Relaxed structures from a DFT study of an adatom of C on free-standing monolayer 2H-WSe2

They can include metastable forms and reference structures, such as a clean host or a free molecule. Learned potentials proposed many of the starting structures, and made any amorphous part.

A slab (CSe72W36, charge +2), relaxed in HSE06:
109
Lattice="19.7233 0 0 -9.8616 17.0809 0 0 0 19" pbc="T T F"
Se 0 1.925 7.702
Se -8.194 16.12 7.702
Se 8.195 16.12 7.702
Se 3.295 1.903 7.75
Se 6.579 1.899 7.756
Se 9.862 1.898 7.756
Se 13.145 1.899 7.756
Se 16.429 1.903 7.75
Se -1.647 4.727 7.769
Se 1.647 4.727 7.77
Se 4.933 4.75 7.756
Se 8.219 4.747 7.752
Se 11.505 4.747 7.752
Se 14.79 4.75 7.756
Se -3.286 7.589 7.764
Se 0 7.581 7.77
Se 3.287 7.589 7.764
Se 6.573 7.594 7.756
Se 9.862 7.592 7.752
Se 13.15 7.594 7.756
Se -4.934 10.442 7.764
Se -1.645 10.439 7.767
Se 1.646 10.439 7.767
Se 4.934 10.442 7.764
Se 8.216 10.436 7.756
Se 11.507 10.436 7.756
Se -6.592 13.293 7.771
Se -3.298 13.293 7.77
Se 0 13.288 7.767
Se 3.298 13.293 7.77
Se 6.593 13.293 7.77
Se 9.862 13.278 7.751
Se -4.945 16.146 7.77
Se -1.647 16.134 7.764
Se 1.648 16.134 7.764
Se 4.945 16.146 7.77
W 0 0 9.259
W 3.256 0.034 9.424
W 6.57 0.009 9.427
W 9.862 0.004 9.424
W 13.153 0.009 9.426
W 16.467 0.034 9.424
W 1.657 2.805 9.424
W 18.067 2.805 9.424
W 4.937 2.851 9.421
W 8.22 2.851 9.419
W 11.504 2.851 9.418
W 14.787 2.851 9.421
W 0 5.673 9.429
W 3.292 5.687 9.427
W 6.578 5.695 9.419
W 9.862 5.695 9.416
W 13.146 5.695 9.418
W 16.432 5.687 9.426
W -1.644 8.536 9.428
W 1.645 8.536 9.428
W 4.933 8.54 9.425
W 8.22 8.539 9.419
W 11.504 8.539 9.419
W 14.79 8.54 9.424
W -3.293 11.391 9.428
W 0 11.389 9.429
W 3.293 11.391 9.428
W 6.584 11.388 9.427
W 9.862 11.382 9.421
W 13.14 11.388 9.427
W -4.95 14.247 9.43
W -1.648 14.239 9.428
W 1.648 14.239 9.428
W 4.95 14.247 9.43
W 8.262 14.246 9.424
W 11.461 14.246 9.425
Se 3.313 1.915 11.099
Se 6.583 1.906 11.087
Se 9.862 1.903 11.084
Se 13.141 1.906 11.086
Se 16.411 1.915 11.099
Se -1.648 4.727 11.086
Se 1.648 4.727 11.086
Se 4.941 4.749 11.087
Se 8.222 4.748 11.082
Se 11.502 4.748 11.082
Se 14.782 4.749 11.086
Se -3.289 7.589 11.089
Se 0 7.582 11.089
Se 3.29 7.589 11.089
Se 6.578 7.591 11.084
Se 9.862 7.589 11.082
Se 13.146 7.591 11.084
Se -4.935 10.439 11.089
Se -1.645 10.438 11.09
Se 1.646 10.438 11.09
Se 4.936 10.439 11.089
Se 8.22 10.429 11.087
Se 11.503 10.429 11.087
Se -6.594 13.292 11.086
Se -3.296 13.292 11.089
Se 0 13.289 11.09
Se 3.297 13.292 11.089
Se 6.594 13.292 11.086
Se 9.862 13.257 11.1
Se -4.945 16.148 11.086
Se -1.645 16.137 11.089
Se 1.646 16.137 11.089
Se 4.945 16.148 11.086
Se 0 1.953 11.228
Se -8.172 16.107 11.228
Se 8.172 16.107 11.227
C 0 0.001 11.298

A slab (CSe72W36, charge +1, net moment 1 μB), relaxed in HSE06:
109
Lattice="19.7233 0 0 -9.8616 17.0809 0 0 0 19" pbc="T T F"
Se -0.003 1.982 7.659
Se -8.156 16.094 7.664
Se 8.134 16.085 7.651
Se 3.296 1.893 7.785
Se 6.577 1.894 7.793
Se 9.857 1.896 7.797
Se 13.136 1.901 7.788
Se 16.416 1.916 7.764
Se -1.651 4.74 7.79
Se 1.65 4.74 7.789
Se 4.931 4.746 7.793
Se 8.216 4.744 7.795
Se 11.501 4.747 7.793
Se 14.786 4.757 7.789
Se -3.288 7.592 7.802
Se -0.001 7.586 7.803
Se 3.286 7.59 7.8
Se 6.572 7.591 7.796
Se 9.862 7.591 7.794
Se 13.15 7.595 7.798
Se -4.932 10.442 7.805
Se -1.645 10.438 7.806
Se 1.644 10.438 7.803
Se 4.931 10.437 7.798
Se 8.218 10.433 7.791
Se 11.513 10.434 7.793
Se -6.584 13.29 7.804
Se -3.293 13.288 7.807
Se -0.001 13.286 7.805
Se 3.292 13.289 7.8
Se 6.581 13.276 7.781
Se 9.876 13.272 7.776
Se -4.939 16.138 7.803
Se -1.648 16.131 7.804
Se 1.641 16.133 7.799
Se 4.925 16.144 7.781
W 9.856 17.079 9.098
W 16.454 0.038 9.414
W 1.64 2.817 9.432
W 18.073 2.809 9.429
W 14.783 2.854 9.445
W 9.867 11.382 9.45
W 4.951 14.246 9.447
W 8.253 14.234 9.418
W -8.243 14.274 9.45
W -6.62 17.077 9.448
W 6.568 0.005 9.463
W 9.86 0.001 9.463
W 13.152 0.006 9.454
W 4.935 2.845 9.452
W 8.215 2.847 9.459
W 11.501 2.85 9.456
W 0.001 5.673 9.453
W 3.288 5.686 9.458
W 6.574 5.692 9.458
W 9.859 5.694 9.457
W 13.145 5.695 9.457
W 16.434 5.686 9.459
W -4.932 8.541 9.465
W -1.644 8.536 9.465
W 1.644 8.536 9.463
W 4.932 8.539 9.461
W 8.218 8.539 9.457
W 11.504 8.541 9.459
W -3.29 11.39 9.468
W 0.001 11.387 9.466
W 3.292 11.389 9.461
W 6.581 11.389 9.454
W 13.142 11.39 9.464
W -4.944 14.242 9.463
W -1.647 14.236 9.467
W 1.648 14.238 9.462
Se 3.288 1.899 11.105
Se 6.572 1.902 11.124
Se 9.86 1.901 11.122
Se 13.146 1.903 11.115
Se 16.421 1.906 11.1
Se -1.641 4.71 11.108
Se 1.642 4.718 11.109
Se 4.932 4.741 11.12
Se 8.217 4.745 11.121
Se 11.502 4.746 11.12
Se 14.786 4.744 11.118
Se -3.287 7.584 11.124
Se 0 7.575 11.12
Se 3.287 7.585 11.123
Se 6.576 7.59 11.121
Se 9.86 7.59 11.121
Se 13.146 7.591 11.123
Se -4.935 10.441 11.127
Se -1.643 10.436 11.128
Se 1.648 10.437 11.125
Se 4.937 10.442 11.121
Se 8.221 10.437 11.116
Se 11.501 10.436 11.123
Se -6.597 13.301 11.117
Se -3.296 13.291 11.128
Se 0.004 13.288 11.126
Se 3.305 13.295 11.116
Se 6.601 13.302 11.101
Se 9.86 13.277 11.105
Se -4.953 16.143 11.117
Se -1.648 16.135 11.126
Se 1.651 16.136 11.122
Se 4.963 16.15 11.1
C -9.777 17.073 11.135
Se 8.226 16.134 11.182
Se 0.004 1.927 11.254
Se -8.144 16.092 11.349

A slab (CSe72W36, charge +1, net moment 1 μB), relaxed in HSE06:
109
Lattice="19.7233 0 0 -9.8616 17.0809 0 0 0 19" pbc="T T F"
Se -0.005 1.979 7.671
Se -8.153 16.089 7.671
Se 8.13 16.082 7.658
Se 3.292 1.897 7.8
Se 6.576 1.895 7.807
Se 9.857 1.896 7.81
Se 13.137 1.901 7.801
Se 16.421 1.918 7.779
Se -1.649 4.738 7.808
Se 1.647 4.738 7.807
Se 4.93 4.746 7.806
Se 8.216 4.743 7.809
Se 11.502 4.747 7.807
Se 14.788 4.756 7.803
Se -3.287 7.59 7.817
Se -0.001 7.585 7.818
Se 3.285 7.589 7.815
Se 6.571 7.589 7.81
Se 9.862 7.589 7.808
Se 13.15 7.594 7.812
Se -4.932 10.44 7.818
Se -1.645 10.438 7.82
Se 1.643 10.437 7.817
Se 4.93 10.435 7.811
Se 8.217 10.429 7.803
Se 11.513 10.431 7.805
Se -6.584 13.287 7.814
Se -3.293 13.287 7.819
Se -0.001 13.285 7.818
Se 3.292 13.288 7.812
Se 6.581 13.274 7.792
Se 9.875 13.267 7.784
Se -4.937 16.137 7.812
Se -1.648 16.131 7.817
Se 1.64 16.133 7.811
Se 4.924 16.144 7.792
W 9.855 17.076 9.101
W 16.453 0.039 9.424
W 1.63 2.815 9.45
W 18.083 2.807 9.449
W 8.257 14.23 9.425
W 6.567 0.004 9.475
W 9.86 0.001 9.476
W 13.152 0.006 9.466
W 4.933 2.846 9.466
W 8.215 2.846 9.472
W 11.501 2.849 9.469
W 14.785 2.855 9.459
W 0.001 5.675 9.47
W 3.287 5.685 9.473
W 6.573 5.691 9.472
W 9.859 5.693 9.471
W 13.145 5.694 9.471
W 16.434 5.686 9.474
W -4.932 8.54 9.479
W -1.644 8.535 9.48
W 1.643 8.536 9.478
W 4.931 8.539 9.475
W 8.218 8.537 9.47
W 11.504 8.539 9.472
W -3.291 11.389 9.481
W 0.001 11.387 9.48
W 3.292 11.389 9.474
W 6.581 11.388 9.466
W 9.866 11.379 9.461
W 13.141 11.389 9.476
W -4.944 14.242 9.474
W -1.647 14.235 9.48
W 1.648 14.238 9.475
W 4.952 14.246 9.458
W 11.477 14.268 9.457
W -6.616 17.078 9.456
C 0.083 0.024 11.136
Se 3.286 1.897 11.117
Se 6.571 1.901 11.136
Se 9.86 1.9 11.135
Se 13.147 1.902 11.128
Se 16.423 1.904 11.113
Se -1.641 4.711 11.125
Se 1.641 4.718 11.124
Se 4.931 4.74 11.134
Se 8.216 4.744 11.134
Se 11.502 4.745 11.134
Se 14.787 4.743 11.133
Se -3.287 7.584 11.139
Se 0 7.577 11.136
Se 3.287 7.585 11.137
Se 6.575 7.589 11.135
Se 9.86 7.589 11.134
Se 13.145 7.59 11.137
Se -4.936 10.441 11.14
Se -1.644 10.437 11.141
Se 1.648 10.438 11.139
Se 4.938 10.442 11.134
Se 8.221 10.436 11.129
Se 11.501 10.435 11.135
Se -6.6 13.302 11.128
Se -3.298 13.291 11.139
Se 0.003 13.288 11.139
Se 3.306 13.296 11.127
Se 6.604 13.303 11.111
Se 9.86 13.275 11.115
Se -4.954 16.143 11.127
Se -1.648 16.134 11.138
Se 1.651 16.136 11.134
Se 4.963 16.149 11.111
Se 8.233 16.139 11.179
Se 0.004 1.945 11.303
Se -8.156 16.1 11.342

A slab (CSe72W36, net moment 2 μB), relaxed in HSE06:
109
Lattice="19.7233 0 0 -9.8616 17.0809 0 0 0 19" pbc="T T F"
Se 0 2.043 7.677
Se -8.09 16.06 7.673
Se 8.09 16.06 7.674
Se 3.304 1.91 7.845
Se 16.419 1.91 7.847
Se 9.862 13.267 7.847
Se 6.585 1.898 7.873
Se 9.862 1.897 7.886
Se 13.139 1.898 7.874
Se 8.22 4.747 7.885
Se 11.504 4.747 7.886
Se -1.654 4.758 7.86
Se 1.653 4.758 7.859
Se 4.935 4.756 7.873
Se 14.788 4.755 7.875
Se -3.287 7.596 7.889
Se 0 7.595 7.886
Se 3.287 7.596 7.887
Se 6.573 7.595 7.886
Se 9.862 7.592 7.886
Se 13.151 7.594 7.888
Se -4.927 10.437 7.889
Se -1.643 10.44 7.893
Se 1.643 10.44 7.893
Se 4.928 10.438 7.888
Se 8.212 10.432 7.875
Se 11.511 10.432 7.875
Se -6.568 13.271 7.86
Se -3.285 13.285 7.886
Se 0 13.285 7.893
Se 3.285 13.285 7.886
Se 6.569 13.271 7.86
Se -4.914 16.136 7.859
Se -1.64 16.131 7.887
Se 1.641 16.132 7.888
Se 4.915 16.136 7.86
W 9.862 17.077 9.001
W 3.262 0.001 9.484
W 6.57 0.004 9.538
W 13.153 0.004 9.54
W 16.462 0.001 9.486
W -1.63 2.826 9.486
W 1.631 2.826 9.485
W 8.218 2.848 9.544
W 11.506 2.848 9.545
W 4.937 2.852 9.523
W 14.787 2.852 9.525
W -3.287 5.69 9.54
W 0 5.68 9.528
W 3.287 5.69 9.538
W 6.574 5.695 9.544
W 9.862 5.695 9.547
W 13.15 5.695 9.546
W 8.218 8.542 9.546
W 11.506 8.542 9.546
W -6.578 11.391 9.54
W 6.579 11.391 9.54
W 9.862 11.382 9.525
W -4.943 14.242 9.528
W 4.943 14.242 9.528
W -8.229 14.259 9.485
W 8.23 14.259 9.485
W 9.862 0.002 9.55
W -4.93 8.542 9.552
W -1.643 8.539 9.551
W 1.643 8.539 9.551
W 4.931 8.542 9.551
W -3.289 11.39 9.552
W 0 11.389 9.555
W 3.29 11.39 9.551
W -1.646 14.236 9.551
W 1.646 14.236 9.551
C 0 0.001 11.064
Se 3.277 1.893 11.154
Se 6.566 1.901 11.199
Se 9.862 1.901 11.209
Se 13.157 1.901 11.2
Se 16.447 1.893 11.156
Se -1.636 4.707 11.18
Se 1.637 4.707 11.179
Se 4.928 4.738 11.199
Se 8.217 4.745 11.207
Se 11.507 4.745 11.208
Se 14.795 4.738 11.201
Se -3.285 7.584 11.21
Se 0.001 7.572 11.204
Se 3.286 7.583 11.208
Se 6.576 7.592 11.209
Se 9.862 7.594 11.208
Se 13.148 7.592 11.21
Se -4.937 10.446 11.21
Se -1.646 10.438 11.214
Se 1.646 10.438 11.214
Se 4.938 10.445 11.209
Se 8.224 10.446 11.201
Se 11.5 10.447 11.201
Se -6.604 13.312 11.18
Se -3.304 13.297 11.204
Se 0 13.289 11.214
Se 3.305 13.296 11.204
Se 6.605 13.312 11.18
Se 9.862 13.3 11.155
Se -4.967 16.147 11.179
Se -1.652 16.137 11.208
Se 1.652 16.136 11.209
Se 4.968 16.146 11.18
Se 0.001 1.918 11.327
Se -8.202 16.125 11.325
Se 8.202 16.124 11.326

A slab (CSe72W36, charge -1, net moment 1 μB), relaxed in HSE06:
109
Lattice="19.7233 0 0 -9.8616 17.0809 0 0 0 19" pbc="T T F"
Se -0.129 2.194 7.64
Se -8.026 15.872 7.639
Se 1.627 4.854 7.846
Se -4.845 16.063 7.846
Se 3.213 1.856 7.893
Se 6.56 1.876 7.889
Se 9.854 1.886 7.926
Se 13.13 1.895 7.945
Se 16.382 1.906 7.932
Se 4.904 4.743 7.889
Se 8.203 4.735 7.923
Se 11.493 4.741 7.942
Se -1.695 4.819 7.924
Se -0.017 7.633 7.936
Se 3.282 7.626 7.927
Se 6.561 7.59 7.926
Se 9.853 7.582 7.942
Se 8.207 10.422 7.945
Se 11.51 10.41 7.95
Se 1.65 10.457 7.943
Se 4.937 10.456 7.939
Se -6.536 13.204 7.923
Se -3.26 13.249 7.936
Se 9.842 13.233 7.932
Se 0.019 13.281 7.943
Se 6.604 13.307 7.942
Se -1.617 16.11 7.927
Se 1.662 16.128 7.939
Se 4.965 16.146 7.942
Se 14.77 4.762 7.95
Se -3.303 7.608 7.962
Se 13.143 7.587 7.961
Se -4.925 10.416 7.962
Se -1.639 10.441 7.955
Se 3.314 13.3 7.957
Se 8.368 16.218 8.07
W 0.584 0.337 9.034
W 4.903 2.831 9.523
W 1.511 2.97 9.473
W -6.534 16.905 9.473
W 16.419 0.053 9.619
W 8.19 2.825 9.57
W 11.481 2.842 9.599
W 14.762 2.864 9.605
W 18.017 2.894 9.551
W -0.002 5.727 9.574
W 3.268 5.705 9.561
W 6.543 5.68 9.57
W 9.842 5.681 9.595
W 13.128 5.691 9.615
W 16.414 5.714 9.619
W 8.202 8.521 9.599
W 11.493 8.523 9.615
W 14.784 8.536 9.63
W -1.65 8.553 9.618
W 1.638 8.559 9.598
W 4.93 8.55 9.592
W -3.28 11.375 9.618
W 0.01 11.393 9.612
W 3.298 11.393 9.607
W 6.573 11.397 9.606
W 9.862 11.352 9.605
W 13.156 11.358 9.619
W -4.903 14.217 9.574
W -1.63 14.22 9.598
W 1.654 14.239 9.607
W 8.256 14.193 9.619
W 11.515 14.156 9.551
W 4.968 14.254 9.611
W -3.287 17.059 9.561
W 0.008 17.074 9.592
W 3.296 17.074 9.606
C 9.832 17.064 10.918
Se 3.197 1.846 11.08
Se 6.518 1.886 11.21
Se 9.828 1.891 11.248
Se 4.892 4.702 11.21
Se 8.179 4.722 11.233
Se 1.629 4.752 11.234
Se 3.285 7.587 11.241
Se 6.553 7.565 11.248
Se -4.932 16.116 11.234
Se -1.649 16.132 11.241
Se -0.045 1.919 11.272
Se 13.124 1.898 11.262
Se 16.413 1.939 11.254
Se 11.475 4.734 11.265
Se -1.64 4.758 11.251
Se 14.77 4.751 11.278
Se -3.29 7.598 11.289
Se 0.002 7.598 11.262
Se 9.838 7.57 11.265
Se 13.131 7.581 11.283
Se -4.927 10.433 11.288
Se -1.633 10.445 11.281
Se 1.655 10.445 11.27
Se 4.936 10.438 11.264
Se 8.206 10.416 11.262
Se 11.5 10.415 11.278
Se 9.887 13.244 11.253
Se -6.561 13.281 11.25
Se -3.281 13.284 11.261
Se 0.011 13.291 11.27
Se 3.309 13.297 11.261
Se 6.594 13.286 11.282
Se -8.223 16.083 11.272
Se 1.646 16.135 11.264
Se 4.942 16.148 11.282
Se 8.202 16.122 11.361

A slab (CSe72W36, charge +2), relaxed in rev-vdW-DF2:
109
Lattice="19.8263 0 0 -9.9132 17.1701 0 0 0 19" pbc="T T F"
Se 0 1.934 7.683
Se 3.311 1.912 7.73
Se 6.613 1.909 7.734
Se 9.913 1.907 7.734
Se 13.213 1.909 7.734
Se 16.515 1.912 7.729
Se -1.656 4.751 7.749
Se 1.657 4.751 7.749
Se 4.96 4.772 7.734
Se 8.262 4.77 7.73
Se 11.564 4.77 7.73
Se 14.867 4.773 7.734
Se -3.305 7.627 7.742
Se 0 7.618 7.748
Se 3.304 7.627 7.742
Se 6.608 7.631 7.734
Se 9.913 7.63 7.73
Se 13.218 7.632 7.734
Se -4.96 10.495 7.742
Se -1.654 10.492 7.745
Se 1.654 10.492 7.745
Se 4.96 10.495 7.742
Se 8.26 10.488 7.734
Se 11.566 10.489 7.734
Se 9.913 13.347 7.73
Se -6.627 13.36 7.749
Se -3.316 13.361 7.749
Se 0 13.357 7.745
Se 3.316 13.361 7.748
Se 6.627 13.36 7.749
Se -8.238 16.203 7.683
Se -4.97 16.229 7.749
Se -1.656 16.218 7.742
Se 1.656 16.219 7.742
Se 4.97 16.229 7.749
Se 8.238 16.203 7.683
W 0 0 9.26
W 3.273 0.031 9.423
W 6.606 0.01 9.425
W 9.913 0.004 9.422
W 13.221 0.01 9.424
W 16.554 0.031 9.423
W 1.664 2.819 9.423
W 18.163 2.819 9.423
W 4.963 2.865 9.42
W 8.263 2.866 9.417
W 11.563 2.866 9.416
W 14.864 2.865 9.419
W 0 5.701 9.427
W 3.311 5.715 9.424
W 6.614 5.723 9.417
W 9.913 5.723 9.414
W 13.213 5.723 9.416
W 16.515 5.715 9.424
W -1.654 8.579 9.426
W 1.654 8.579 9.426
W 4.96 8.583 9.422
W 8.264 8.581 9.416
W 11.563 8.581 9.416
W 14.866 8.583 9.422
W -3.311 11.448 9.426
W 0 11.447 9.426
W 3.311 11.448 9.426
W 6.619 11.445 9.424
W 9.913 11.44 9.42
W 13.207 11.445 9.425
W -4.976 14.32 9.428
W -1.657 14.313 9.426
W 1.657 14.313 9.426
W 4.976 14.32 9.427
W 8.303 14.32 9.423
W 11.522 14.32 9.423
Se 3.33 1.923 11.119
Se 6.618 1.916 11.105
Se 9.913 1.913 11.102
Se 13.209 1.916 11.105
Se 16.496 1.923 11.118
Se -1.658 4.752 11.104
Se 1.658 4.752 11.104
Se 4.968 4.773 11.105
Se 8.265 4.772 11.101
Se 11.561 4.772 11.1
Se 14.858 4.773 11.105
Se -3.308 7.627 11.106
Se 0 7.62 11.106
Se 3.308 7.627 11.106
Se 6.613 7.629 11.102
Se 9.913 7.627 11.101
Se 13.213 7.629 11.102
Se -4.962 10.492 11.106
Se -1.654 10.491 11.107
Se 1.654 10.491 11.107
Se 4.962 10.492 11.106
Se 8.264 10.481 11.105
Se 11.563 10.481 11.105
Se 9.913 13.325 11.118
Se -6.627 13.358 11.104
Se -3.314 13.36 11.106
Se 0 13.357 11.107
Se 3.314 13.36 11.106
Se 6.627 13.358 11.104
Se -4.969 16.23 11.104
Se -1.654 16.221 11.106
Se 1.654 16.221 11.106
Se 4.969 16.23 11.104
Se 0 1.974 11.248
Se -8.204 16.183 11.247
Se 8.204 16.183 11.248
C 0 0 11.317

A slab (CSe72W36, charge +1, net moment 1 μB), relaxed in rev-vdW-DF2:
109
Lattice="19.8263 0 0 -9.9132 17.1701 0 0 0 19" pbc="T T F"
Se 0 1.967 7.611
Se -8.203 16.178 7.62
Se 8.203 16.178 7.62
Se 3.295 1.922 7.733
Se 6.606 1.911 7.737
Se 9.913 1.908 7.739
Se 13.22 1.911 7.737
Se 16.532 1.921 7.733
Se 4.952 4.774 7.739
Se 8.259 4.77 7.738
Se 11.567 4.769 7.738
Se 14.874 4.774 7.738
Se -3.301 7.628 7.749
Se 3.301 7.628 7.749
Se 6.605 7.629 7.742
Se 9.913 7.626 7.737
Se 13.222 7.629 7.742
Se -4.958 10.492 7.745
Se -1.653 10.492 7.749
Se 1.653 10.492 7.749
Se 4.958 10.492 7.745
Se 8.257 10.482 7.734
Se 11.569 10.482 7.734
Se -6.619 13.349 7.732
Se 6.619 13.349 7.732
Se 9.913 13.331 7.711
Se -3.312 13.358 7.745
Se 0 13.356 7.746
Se 3.312 13.358 7.745
Se -4.96 16.228 7.732
Se -1.653 16.219 7.742
Se 1.654 16.219 7.742
Se 4.96 16.228 7.732
Se -1.65 4.753 7.757
Se 1.65 4.753 7.757
Se 0 7.623 7.752
W 0 0.015 9.111
W 3.276 0.018 9.395
W 6.602 0.006 9.42
W 9.913 0.003 9.423
W 13.224 0.006 9.42
W 16.55 0.017 9.395
W -1.605 2.814 9.425
W 1.605 2.814 9.425
W 4.954 2.869 9.418
W 8.26 2.863 9.42
W 11.567 2.863 9.42
W 14.873 2.869 9.418
W 0 5.71 9.432
W 3.307 5.718 9.43
W 6.607 5.721 9.423
W 9.913 5.721 9.42
W 13.219 5.721 9.423
W 16.52 5.718 9.43
W -4.957 8.584 9.428
W -1.652 8.582 9.432
W 1.652 8.582 9.432
W 4.957 8.584 9.428
W 8.262 8.58 9.421
W 11.565 8.58 9.421
W -3.31 11.45 9.427
W 0 11.449 9.429
W 3.31 11.45 9.427
W 6.618 11.448 9.421
W 9.913 11.435 9.411
W 13.209 11.448 9.421
W -4.976 14.321 9.415
W -1.656 14.313 9.424
W 1.656 14.313 9.425
W 4.976 14.321 9.415
W 8.3 14.316 9.39
W 11.526 14.315 9.39
Se 3.305 1.909 11.096
Se 6.606 1.912 11.102
Se 9.913 1.911 11.103
Se 13.221 1.911 11.102
Se 16.522 1.909 11.095
Se -1.651 4.747 11.105
Se 1.651 4.747 11.105
Se 4.959 4.767 11.11
Se 8.262 4.768 11.104
Se 11.565 4.768 11.104
Se 14.867 4.767 11.109
Se -3.305 7.629 11.112
Se 0 7.624 11.113
Se 3.305 7.629 11.112
Se 6.611 7.628 11.106
Se 9.913 7.627 11.104
Se 13.216 7.628 11.106
Se -4.964 10.498 11.106
Se -1.655 10.496 11.109
Se 1.655 10.496 11.109
Se 4.963 10.498 11.106
Se 8.264 10.487 11.102
Se 11.562 10.487 11.101
Se 9.913 13.336 11.089
Se -6.636 13.373 11.09
Se -3.32 13.365 11.1
Se 0 13.36 11.106
Se 3.32 13.365 11.101
Se 6.636 13.373 11.09
Se -4.981 16.23 11.09
Se -1.658 16.221 11.104
Se 1.658 16.221 11.104
Se 4.981 16.23 11.09
C -0.001 0.109 11.163
Se -8.244 16.213 11.199
Se 8.243 16.212 11.201
Se 0 2.028 11.389

A slab (CSe72W36, net moment 2 μB), relaxed in rev-vdW-DF2:
109
Lattice="19.8263 0 0 -9.9132 17.1701 0 0 0 19" pbc="T T F"
Se 0.001 2.021 7.645
Se -8.164 16.161 7.645
Se 8.163 16.159 7.646
Se 3.313 1.913 7.81
Se 6.613 1.906 7.83
Se 9.913 1.905 7.841
Se 13.214 1.906 7.831
Se 16.515 1.912 7.81
Se -1.659 4.77 7.821
Se 1.66 4.771 7.821
Se 4.957 4.775 7.83
Se 8.261 4.77 7.839
Se 11.566 4.77 7.839
Se 14.87 4.774 7.83
Se -3.304 7.633 7.841
Se 0 7.629 7.84
Se 3.304 7.633 7.841
Se 6.607 7.633 7.841
Se 9.913 7.632 7.839
Se 13.22 7.633 7.84
Se -4.955 10.493 7.841
Se -1.652 10.493 7.845
Se 1.652 10.493 7.845
Se 4.956 10.493 7.842
Se 8.257 10.491 7.831
Se 11.569 10.491 7.83
Se -6.612 13.348 7.821
Se 6.611 13.348 7.822
Se 9.913 13.346 7.81
Se -3.307 13.356 7.84
Se 0 13.355 7.845
Se 3.307 13.356 7.841
Se -4.952 16.223 7.821
Se -1.651 16.216 7.841
Se 1.651 16.216 7.842
Se 4.952 16.222 7.822
W -0.001 0.001 9.044
W 6.603 0.002 9.515
W 9.913 -0.001 9.524
W 13.223 0.002 9.516
W -1.621 2.828 9.472
W 1.623 2.829 9.472
W 4.959 2.864 9.504
W 8.259 2.861 9.519
W 11.568 2.861 9.519
W 14.868 2.863 9.504
W -3.303 5.718 9.515
W 0 5.707 9.505
W 3.303 5.718 9.515
W 6.607 5.722 9.519
W 9.913 5.724 9.52
W 13.22 5.722 9.519
W -4.956 8.586 9.524
W -1.652 8.581 9.523
W 1.652 8.581 9.523
W 4.956 8.586 9.524
W 8.261 8.588 9.519
W 11.566 8.588 9.518
W -3.308 11.449 9.523
W 0 11.447 9.526
W 3.307 11.449 9.524
W 9.913 11.444 9.504
W -6.613 11.451 9.515
W 6.613 11.451 9.516
W -4.971 14.317 9.505
W -1.656 14.31 9.523
W 1.656 14.31 9.524
W 4.971 14.317 9.507
W -8.275 14.352 9.472
W 8.275 14.351 9.473
W -6.652 17.161 9.472
W 6.653 17.161 9.473
C 0 0.001 11.114
Se 3.292 1.901 11.16
Se 6.6 1.909 11.196
Se 9.913 1.909 11.201
Se 13.227 1.909 11.196
Se 16.535 1.901 11.16
Se -1.644 4.731 11.178
Se 1.645 4.731 11.179
Se 4.953 4.762 11.196
Se 8.26 4.769 11.2
Se 11.567 4.769 11.2
Se 14.874 4.762 11.196
Se -3.302 7.623 11.202
Se 0 7.611 11.197
Se 3.302 7.623 11.203
Se 6.61 7.631 11.201
Se 9.914 7.633 11.2
Se 13.217 7.631 11.201
Se -4.962 10.499 11.202
Se -1.655 10.492 11.204
Se 1.654 10.492 11.205
Se 4.962 10.499 11.203
Se 8.266 10.5 11.196
Se 11.561 10.501 11.196
Se -6.639 13.381 11.178
Se -3.322 13.365 11.197
Se 0 13.357 11.205
Se 3.321 13.364 11.198
Se 6.639 13.38 11.18
Se 9.914 13.369 11.16
Se -4.994 16.23 11.179
Se -1.66 16.218 11.203
Se 1.66 16.218 11.203
Se 4.994 16.23 11.18
Se 0.001 1.943 11.355
Se -8.231 16.199 11.355
Se 8.231 16.199 11.355
